Relaxed structures: amorphous Fe73B20Ga7

A learned potential made each cell by melting and quenching, and DFT then relaxed it at 0 K.

A cell of the glass, with its volume free (B19Fe71Ga7), relaxed in r2SCAN:
97
Lattice="10.1494 0 0 0 10.1494 0 0 0 10.1494" pbc="T T T"
Fe 1.041 2.028 0.197
Fe 4.838 2.515 0.683
Fe 6.474 4.821 0.752
B 0.113 8.169 0.813
B 2.058 0.215 0.96
Fe 8.431 9.144 1.021
B 7.464 1.163 1.099
B 2.933 1.66 1.231
Fe 2.576 3.628 1.504
B 0.42 3.738 1.492
Fe 4.153 10.109 1.466
Fe 0.274 6.005 1.633
Fe 5.152 6.691 1.731
Fe 1.935 8.408 1.714
Fe 9.174 2.19 1.783
B 5.895 0.93 1.947
Fe 6.177 8.897 1.904
Fe 0.232 0.081 1.954
Ga 2.724 6.024 1.983
Fe 7.634 6.868 2.041
Fe 8.515 4.564 2.067
Fe 4.649 4.411 2.385
Fe 6.691 2.841 2.452
Fe 9.732 7.916 2.812
Fe 7.802 0.589 3.03
Fe 4.175 2.101 2.99
Fe 1.369 2.199 3.058
Ga 3.954 8.352 3.223
Fe 2.601 0.152 3.26
Fe 0.394 4.372 3.494
B 6.03 7.406 3.475
Fe 6.684 5.227 3.575
B 9.77 1.274 3.703
B 1.095 8.859 3.715
Fe 5.597 0.066 3.92
B 9.586 9.679 3.887
Fe 4.395 6.189 4.034
Fe 7.758 8.426 4.001
Fe 8.615 3.05 4.104
Fe 2.654 4.157 4.121
Fe 1.362 6.637 4.102
Fe 8.955 6.109 4.26
Fe 4.845 3.947 4.898
Fe 6.536 2.21 4.982
B 3.795 9.876 5.022
Fe 1.152 0.291 5.205
Fe 3.204 1.72 5.169
Fe 8.516 0.655 5.275
Fe 2.412 8.34 5.34
Fe 9.941 8.347 5.516
Fe 0.326 2.533 5.627
Fe 4.899 8.114 5.722
Fe 0.858 4.844 5.924
Ga 6.123 5.76 6.035
Fe 3.277 6.009 5.988
Fe 8.443 4.577 6.112
Fe 5.237 0.679 6.246
B 8.263 2.47 6.176
Ga 7.118 9.139 6.226
B 9.693 6.409 6.288
B 1.315 6.828 6.378
B 4.711 2.65 6.464
Fe 2.682 3.498 6.553
Fe 3.189 9.936 7.04
B 1.24 9.309 7.085
Fe 6.616 3.287 7.201
Fe 7.94 7.012 7.205
Fe 9.597 0.123 7.29
B 3.468 1.742 7.39
Fe 7.364 1.04 7.65
Fe 4.567 4.456 7.554
Fe 1.406 1.436 7.717
Fe 2.651 7.829 7.83
Fe 9.294 2.827 7.927
B 1.097 3.626 7.942
Fe 0.115 7.697 7.924
Fe 2.276 5.443 8.012
Fe 4.862 6.772 7.976
Fe 9.796 5.244 8.08
Fe 5.362 9.144 8.097
Fe 5.2 1.818 8.446
Fe 6.942 5.263 8.525
Ga 7.997 8.989 8.754
Fe 3.059 3.099 9.081
B 5.488 3.769 9.236
Fe 3.304 0.566 9.379
Fe 0.821 9.582 9.46
Fe 9.003 0.988 9.671
Fe 7.204 2.659 9.797
Fe 1.484 7.012 9.849
Fe 1.278 4.611 9.949
Ga 8.755 6.485 9.935
Fe 6.407 7.396 9.883
Fe 6.131 0.17 10.014
Fe 9.143 3.889 10.031
Fe 4.127 5.308 9.997
Ga 3.932 8.136 10.038

A cell of the glass, with its volume free (B21Fe75Ga7), relaxed in r2SCAN:
103
Lattice="10.3305 0 0 0 10.3305 0 0 0 10.3305" pbc="T T T"
B 0.482 9.278 0.121
Fe 6.03 6.273 0.281
Fe 2.486 4.4 0.359
Fe 6.402 3.625 0.494
Fe 0.004 7.29 0.473
Fe 4.333 10.08 0.515
Fe 1.999 0.494 0.57
Fe 8.393 2.027 1.172
Fe 10.161 3.776 1.18
Fe 8.188 5.239 1.209
Fe 3.699 6.116 1.244
Fe 2.192 8.361 1.236
B 0.36 1.661 1.315
Fe 7.733 7.626 1.741
Ga 5.076 8.056 1.675
Ga 7.199 10.036 1.714
Fe 1.217 5.779 1.834
B 3.548 1.438 1.865
Fe 9.867 10.069 1.939
Fe 2.012 2.773 1.968
Fe 4.512 3.613 2.014
Fe 5.611 1.418 2.423
Fe 5.714 5.77 2.704
Fe 3.897 9.957 2.745
Ga 7.021 3.523 2.899
Ga 10.091 7.444 2.886
Fe 1.635 0.661 3.075
Fe 10.06 2.326 3.205
B 0.747 4.13 3.153
B 2.226 8.976 3.154
Fe 2.848 4.685 3.281
Fe 9.18 5.075 3.441
Fe 3.281 7.189 3.441
Fe 7.927 1.146 3.716
Fe 5.894 8.845 3.816
Fe 8.451 9.092 3.835
B 9.966 0.401 4.047
B 1.71 2.865 4.025
Fe 3.608 1.99 4.056
Ga 7.414 6.863 4.113
Fe 0.72 9.068 4.434
B 4.909 0.309 4.454
Fe 0.999 5.784 4.486
Fe 4.86 4.541 4.658
Fe 5.937 2.275 4.914
Fe 3.195 9.365 4.906
Fe 8.209 3.49 4.996
B 3.152 5.784 5.056
B 9.49 1.717 5.196
Fe 0.224 3.572 5.335
Fe 1.248 1.253 5.434
Fe 4.933 7.03 5.433
Fe 9.657 7.375 5.469
Fe 6.705 0.065 5.553
Fe 2.627 3.855 5.74
B 9.389 5.277 5.677
Fe 2.088 7.43 5.698
B 5.056 9.214 5.733
Fe 9.239 9.999 5.907
B 4.327 2.834 6.023
Fe 7.123 5.393 5.998
Fe 3.84 0.831 6.31
Fe 7.447 8.217 6.253
Fe 7.891 1.736 6.456
Fe 1.221 9.439 6.765
B 7.058 3.474 6.977
Fe 5.24 4.35 7.067
Fe 0.768 5.782 7.12
Fe 3.345 5.937 7.228
Fe 3.678 8.521 7.221
Fe 9.039 3.969 7.326
Fe 9.971 1.465 7.447
Fe 8.678 6.397 7.443
Fe 5.698 1.786 7.488
Fe 1.01 3.371 7.605
B 1.851 7.575 7.708
Fe 5.829 9.365 7.681
Ga 5.875 6.77 7.942
Fe 3.461 3.059 8.044
Ga 1.908 1.061 8.071
Fe 8 10.278 8.069
B 7.904 8.24 8.334
Fe 10.194 8.071 8.39
B 2.166 4.71 8.617
Fe 4.05 0.264 8.657
Fe 7.147 4.765 8.78
Fe 7.799 2.355 8.861
B 5.561 3.164 8.996
B 9.781 2.962 9.138
Fe 2.06 9.087 9.141
Fe 4.415 4.966 9.355
Fe 0 5.1 9.43
Fe 2.025 6.558 9.535
Fe 4.167 7.763 9.586
Fe 8.172 6.768 9.72
Fe 10.028 0.797 9.804
Fe 1.362 2.623 9.852
Fe 6.407 8.766 9.91
B 7.984 0.592 10.013
Fe 6.09 1.187 10.042
B 8.542 3.826 10.105
Fe 8.764 9.068 10.184
Fe 3.967 2.316 10.315

A cell of the glass, with its volume free (B19Fe71Ga7), relaxed in r2SCAN:
97
Lattice="10.1594 0 0 0 10.1594 0 0 0 10.1594" pbc="T T T"
Fe 2.94 2.392 0.016
Fe 8.074 3.646 0.068
Fe 7.542 6.312 0.091
Fe 9.261 1.422 0.313
Fe 9.933 5.894 0.399
Fe 6.944 1.802 1.066
B 4.897 2.275 1.206
Fe 6.012 7.948 1.187
Fe 6.112 4.61 1.305
Fe 2.799 9.786 1.284
Fe 7.872 9.601 1.417
Fe 1.689 4.739 1.468
Ga 3.855 6.322 1.535
Ga 1.199 1.625 1.628
B 8.382 5.188 1.66
Fe 9.768 3.514 1.826
Fe 3.78 3.873 1.861
Fe 1.271 7.163 1.925
Fe 0.273 9.499 1.859
Fe 5.454 0.196 1.968
Fe 8.828 7.438 2.145
Fe 3.43 1.544 2.531
B 1.97 8.78 2.92
B 5.334 7.097 2.98
Fe 9.367 1.404 3.131
Fe 5.652 2.681 3.141
Fe 7.772 3.714 3.056
Fe 7.084 6.013 3.077
B 8.808 9.493 3.22
Fe 4.123 8.898 3.312
Fe 9.909 5.496 3.366
Fe 6.968 8.449 3.438
Fe 1.556 3.007 3.597
Fe 7.093 0.643 3.707
Fe 4.813 4.992 3.709
Fe 2.345 5.316 3.73
Fe 1.656 0.348 3.905
B 3.862 6.796 3.852
B 3.624 3.101 3.99
B 9.63 3.358 4.059
Fe 0.158 8.28 4.051
Fe 4.605 0.964 4.438
Fe 2.417 7.921 4.749
B 5.747 9.465 4.767
B 0.716 4.267 4.985
Ga 8.371 6.989 4.996
Fe 5.556 7.31 5.02
Fe 7.884 2.489 5.076
Ga 6.619 4.864 5.304
Fe 9.026 10.112 5.267
Fe 5.03 3.062 5.576
Fe 2.739 1.477 5.732
Fe 0.19 2.102 5.714
Fe 8.954 4.544 5.747
Fe 0.824 6.333 5.691
Fe 2.667 3.851 5.87
Fe 3.66 6.13 5.874
Fe 4.084 9.27 6.023
Fe 6.255 0.948 6.192
Fe 7.065 8.854 6.332
Fe 1.14 9.633 6.259
B 8.2 1.374 6.744
B 9.34 6.105 7.025
Fe 9.337 8.148 7.026
Fe 0.684 4.344 7.198
Fe 7.079 3.326 7.358
Fe 5.141 4.737 7.413
B 2.188 5.714 7.37
Fe 7.218 6.303 7.366
Fe 5.154 7.451 7.439
Fe 2.504 7.832 7.417
Fe 4.368 2.093 7.638
Fe 1.572 2.103 7.85
Fe 9.329 0.168 7.958
B 3.713 6.129 8.041
Ga 2.935 0.076 8.068
Fe 9.305 2.552 8.056
Fe 5.384 9.751 8.054
B 0.751 8.856 8.235
Fe 0.626 6.672 8.388
Fe 3.047 4.06 8.467
Fe 8.831 4.847 8.469
Fe 7.024 1.336 8.645
B 8.774 6.898 8.676
B 6.77 4.789 8.91
Fe 7.202 8.38 8.862
Fe 5.395 3.247 9.54
Fe 5.216 6.035 9.516
Fe 1.06 0.405 9.613
B 8.131 10.089 9.646
Ga 0.671 3.662 9.656
Fe 2.466 6.028 9.704
Ga 4.112 8.298 9.679
Fe 9.497 8.478 9.853
Fe 4.594 0.775 9.988
Fe 1.69 8.224 9.97
B 6.389 9.96 10.102

A cell of the glass, with its volume free (B21Fe75Ga7), relaxed in r2SCAN:
103
Lattice="10.3438 0 0 0 10.3438 0 0 0 10.3438" pbc="T T T"
Fe 4.371 4.304 0.163
Fe 7.428 7.459 0.155
B 1.742 0.935 0.262
Fe 6.706 1.018 0.251
B 10.014 3.347 0.286
Fe 3.905 1.821 0.391
Fe 2.867 9.526 0.412
Fe 6.967 5.014 0.475
B 6.508 9.348 0.451
Fe 0.106 7.664 0.621
Fe 4.868 8.078 0.553
Fe 2.76 6.812 0.875
Fe 0.716 4.998 1.118
Fe 9.02 1.682 1.365
Fe 0.291 10.056 1.355
Fe 1.084 2.404 1.601
B 8.788 8.486 1.619
B 1.776 8.546 1.749
Fe 6.538 2.797 1.833
Fe 5.004 6.017 1.767
Fe 5.074 10.229 1.825
Fe 8.915 4.056 1.924
Fe 2.799 4.292 2.019
Fe 2.517 0.514 2.338
Fe 8.949 6.483 2.251
Fe 7.783 10.185 2.292
Fe 6.662 7.927 2.392
Fe 4.312 2.307 2.697
Fe 1.292 6.798 2.722
Fe 3.767 8.304 2.853
Ga 6.857 5.048 3.022
B 3.33 6.127 3.044
B 10.325 5.186 3.166
Fe 0.037 0.864 3.535
Fe 8.279 2.246 3.59
Fe 9.501 8.639 3.586
Fe 0.266 3.239 3.691
Fe 1.513 9.151 3.666
Ga 6.152 1.123 3.779
Fe 4.519 4.448 3.813
Fe 2.552 2.517 4.196
Fe 3.985 0.074 4.319
Fe 1.925 4.902 4.315
Fe 5.122 6.727 4.289
Fe 6.252 9.15 4.428
Ga 7.769 7.018 4.479
B 1.958 0.533 4.566
Fe 8.757 4.594 4.696
Fe 8.394 0.03 4.815
Fe 6.547 3.32 4.816
Fe 10.333 6.462 4.804
Fe 2.605 7.129 4.794
B 4.37 8.497 5.119
B 0.686 8.267 5.223
B 0.967 1.862 5.351
Fe 4.622 2.155 5.652
Fe 9.321 2.269 5.776
Fe 0.361 10.172 5.821
Fe 6.566 5.377 5.956
Fe 2.559 9.204 5.984
Fe 7.038 1.354 6.237
Fe 4.174 4.69 6.203
Fe 8.844 8.327 6.225
Fe 2.704 1.147 6.394
Fe 6.263 7.797 6.403
B 7.229 9.641 6.396
Fe 2.063 3.377 6.68
Ga 1.834 5.747 6.694
Fe 3.908 7.266 6.72
Fe 5.071 9.935 6.695
B 5.879 3.34 6.814
Ga 9.272 5.887 6.976
Fe 7.886 3.699 7.136
Fe 0.809 7.889 7.226
Fe 0.574 1.627 7.44
B 5.371 6.134 7.512
Fe 9.037 10.296 7.551
B 4.336 1.119 7.74
B 8.745 2.007 7.905
Fe 3.931 3.03 8.161
Ga 10.278 3.838 8.33
Fe 7.279 6.524 8.33
Fe 6.207 1.865 8.371
Fe 7.026 9.421 8.518
Fe 5.896 4.426 8.558
Ga 2.851 8.377 8.627
Fe 2.517 0.886 8.709
Fe 3.597 5.72 8.656
Fe 5.27 7.871 8.664
Fe 9.29 7.858 8.707
B 7.897 4.749 8.842
Fe 0.727 9.616 9.038
Fe 1.096 6.16 9.119
B 8.139 1 9.178
Fe 4.785 10.202 9.404
Fe 10.203 1.488 9.665
Fe 1.923 3.138 9.737
Fe 8.063 3.045 9.805
B 5.462 6.188 9.937
Fe 9.259 5.597 10.047
B 5.91 2.958 10.163
B 2.434 5.03 10.304
Fe 8.706 9.701 10.277
